Relaxed structures: Fd-3m MgIn2S4(100) on Pm-3m CsPbCl3(100)

1 cell of MgIn2S4(100) on 2 of CsPbCl3(100), with [01-1] along [011]; the film is strained by +4.5% and +4.5% in the plane and −6.2% along its normal. The learned potential PET-MAD placed the film on the substrate, for up to three pairs of terminations. DFT then relaxed up to 6 Å on each side of the interface, with the rest of the substrate held and the rest of the film rigid, and the same atoms of each slab alone.

The interface (24 Cl, 8 Cs, 14 In, 7 Mg, 8 Pb and 28 S atoms), relaxed in r2SCAN+rVV10:
89
Lattice="5.6251 5.6251 0 -5.6251 5.6251 0 0 0 53.76" pbc="T T F"
Cl 2.775 2.801 7.117
Cl 2.775 8.427 7.117
Cs -0.008 5.624 7.662
Cs 5.617 5.624 7.662
Pb 2.801 2.815 9.888
Pb 2.801 8.44 9.888
Cl -0.008 2.798 10.026
Cl -2.832 5.627 10.021
Cl 2.793 5.627 10.021
Cl -0.008 8.424 10.026
Cs 0 0 12.813
Cl -2.813 2.813 12.813
Cl 2.813 2.813 12.813
Cs 0 5.625 12.813
Pb -2.813 2.813 15.626
Cl 0 2.813 15.626
Pb 2.813 2.813 15.626
Cl -2.813 5.625 15.626
Cl 2.813 5.625 15.626
Cl 0 8.438 15.626
Cs 0 0 18.438
Cl -2.813 2.813 18.438
Cl 2.813 2.813 18.438
Cs 0 5.625 18.438
Pb -2.813 2.813 21.251
Cl 0 2.813 21.251
Pb 2.813 2.813 21.251
Cl -2.813 5.625 21.251
Cl 2.813 5.625 21.251
Cl 0 8.438 21.251
Cs 0.115 5.421 23.531
Cs -5.504 5.685 23.616
Cl 2.449 2.735 24.03
Cl -2.863 3.342 24.098
Cl 3.219 5.908 25.919
Cl -0.309 7.144 26.336
Pb 2.257 8.181 26.852
Pb 2.234 3.796 28.097
Cl -0.706 3.837 28.518
S -3.191 6.543 28.596
In -0.727 6.426 28.807
Cl -0.592 9.421 28.763
S 1.785 6.51 29.046
Mg 2.853 7.446 30.965
S 2.23 3.688 31.067
In -3.502 6.711 31.087
S -0.573 0.83 31.199
S -3.748 4.001 31.268
In -0.79 9.417 31.323
S -0.867 6.753 31.394
Mg 0.686 5.1 32.433
S 2.228 6.745 33.578
In -0.67 0.997 33.737
S -0.881 3.666 33.716
S -3.669 6.567 33.742
In -3.57 3.936 33.762
S -0.619 9.591 33.875
Mg -2.14 8.034 34.998
S 1.961 3.943 36.239
S -0.618 6.494 36.236
S -0.853 1.13 36.283
S -3.43 3.683 36.284
In -0.734 3.812 36.259
In 2.076 6.626 36.26
Mg -4.953 5.222 37.524
In 2.081 3.815 38.787
S -0.601 3.933 38.807
S 1.948 6.511 38.81
In -0.734 6.625 38.785
S -3.415 6.747 38.763
S -0.865 9.322 38.761
Mg -2.14 2.409 40.049
S -0.511 0.859 41.022
In -3.476 6.576 41.326
S -0.856 6.769 41.348
In -0.665 9.453 41.306
S 2.22 3.617 41.359
S -3.626 3.942 41.402
Mg 0.524 5.058 42.462
In -0.718 1.132 43.473
S 2.235 6.641 43.468
S -0.658 9.774 43.822
S -3.716 6.567 43.923
S -0.816 3.596 43.961
In -3.428 3.745 44.009
Mg 2.786 3.216 44.608
In 1.984 6.443 45.962
S 1.812 8.765 46.407
S 2.155 4.232 46.67

The strained slab of Fd-3m MgIn2S4(100) alone (14 In, 7 Mg and 28 S atoms), relaxed in r2SCAN+rVV10:
49
Lattice="5.6251 5.6251 0 -5.6251 5.6251 0 0 0 32" pbc="T T F"
S 1.637 6.701 6.832
S -2.891 6.369 7.116
In -0.573 6.547 7.526
Mg 2.706 7.373 8.844
In -3.492 6.734 9.512
S -0.685 0.836 9.592
S 2.284 3.72 9.582
S -3.877 3.886 9.69
S -0.761 6.775 10.036
In -0.867 9.45 10.023
Mg 0.816 5.077 11.052
S -3.689 6.537 12.126
In -0.701 1.065 12.194
S -0.887 3.687 12.177
In -3.572 3.871 12.214
S 2.253 6.761 12.172
S -0.606 9.649 12.486
Mg -2.153 8.03 13.481
In -0.748 3.808 14.742
S 1.947 3.939 14.721
S -0.632 6.49 14.718
In 2.063 6.622 14.743
S -0.867 1.125 14.765
S -3.443 3.678 14.767
Mg -4.966 5.218 16.007
S -3.429 6.742 17.246
S -0.879 9.317 17.244
In 2.067 3.81 17.27
S -0.615 3.928 17.29
S 1.934 6.506 17.292
In -0.748 6.621 17.267
Mg -2.153 2.405 18.532
S -0.525 0.855 19.504
S 2.206 3.612 19.842
In -3.49 6.571 19.809
S -0.87 6.764 19.83
In -0.678 9.449 19.789
S -3.639 3.937 19.885
Mg 0.511 5.053 20.944
In -0.732 1.128 21.955
S 2.222 6.637 21.95
S -0.671 9.77 22.305
S -0.83 3.591 22.444
S -3.73 6.562 22.405
In -3.441 3.74 22.491
Mg 2.772 3.212 23.091
In 1.971 6.439 24.444
S 1.798 8.76 24.889
S 2.141 4.228 25.153

The interface (24 Cl, 8 Cs, 14 In, 7 Mg, 8 Pb and 28 S atoms), relaxed in r2SCAN+rVV10:
89
Lattice="5.6251 5.6251 0 -5.6251 5.6251 0 0 0 53.76" pbc="T T F"
Pb 2.801 2.806 6.938
Pb 2.801 8.431 6.938
Cl -0.003 2.8 7.332
Cl -2.82 5.62 7.332
Cl 2.805 5.62 7.332
Cl -0.003 8.426 7.332
Cl -2.815 8.428 9.613
Cl 2.81 8.428 9.613
Cs -0.002 5.618 9.66
Cs -0.002 11.243 9.66
Pb -2.813 2.813 12.484
Cl 0 2.813 12.484
Pb 2.813 2.813 12.484
Cl -2.813 5.625 12.484
Cl 2.813 5.625 12.484
Cl 0 8.438 12.484
Cs 0 0 15.297
Cl -2.813 2.813 15.297
Cl 2.813 2.813 15.297
Cs 0 5.625 15.297
Pb -2.813 2.813 18.11
Cl 0 2.813 18.11
Pb 2.813 2.813 18.11
Cl -2.813 5.625 18.11
Cl 2.813 5.625 18.11
Cl 0 8.438 18.11
Cs 0 0 20.922
Cl -2.813 2.813 20.922
Cl 2.813 2.813 20.922
Cs 0 5.625 20.922
Cl 0.005 2.403 23.588
Cl 2.249 5.716 23.577
Pb -2.789 2.854 23.69
Cl -2.361 5.694 23.698
Pb 2.826 2.914 23.845
Cl 0.035 9.082 23.87
Cs -0.061 6.119 26.253
Cs 0.205 0.376 26.418
Cl 2.894 7.746 26.603
Cl -2.797 8.334 26.603
S -0.346 3.542 28.669
S 0.55 8.938 28.82
In -2.676 3.25 28.97
Mg 0.635 4.147 30.736
In 0.073 9.222 31.237
S 0.229 0.569 31.293
S 2.903 3.257 31.311
S -0.284 6.354 31.384
S -2.835 3.56 31.595
In -2.897 6.217 31.688
Mg -1.299 1.913 32.72
S 0.176 3.579 33.836
S -0.117 8.983 33.841
In 2.861 3.476 33.884
S 2.673 6.115 33.873
In -0.001 6.325 33.904
S -2.662 6.436 34.162
Mg -4.215 4.841 35.172
S -0.114 0.75 36.412
S -2.693 3.301 36.409
In 0.001 3.433 36.434
In 2.815 6.244 36.433
S 2.696 3.562 36.456
S 0.12 6.114 36.458
Mg -1.403 7.654 37.698
S -2.94 6.128 38.935
S 0.135 9.178 38.937
In 0.006 0.621 38.961
S -0.127 3.317 38.983
In -2.81 3.432 38.959
S 2.949 6.364 38.981
Mg 1.41 4.841 40.223
S 3.039 3.291 41.195
S 0.145 0.423 41.533
S -2.932 3.575 41.521
In -2.74 6.26 41.48
In 0.074 9.007 41.5
S -0.076 6.373 41.576
Mg -1.551 1.864 42.635
S 0.16 3.448 43.642
In 2.831 3.564 43.646
S -2.733 6.581 43.996
S 2.733 6.027 44.135
S -0.167 8.998 44.096
In 0.122 6.177 44.183
Mg -4.915 5.648 44.782
In -0.091 3.25 46.135
S -0.264 5.571 46.58
S 0.079 1.039 46.844
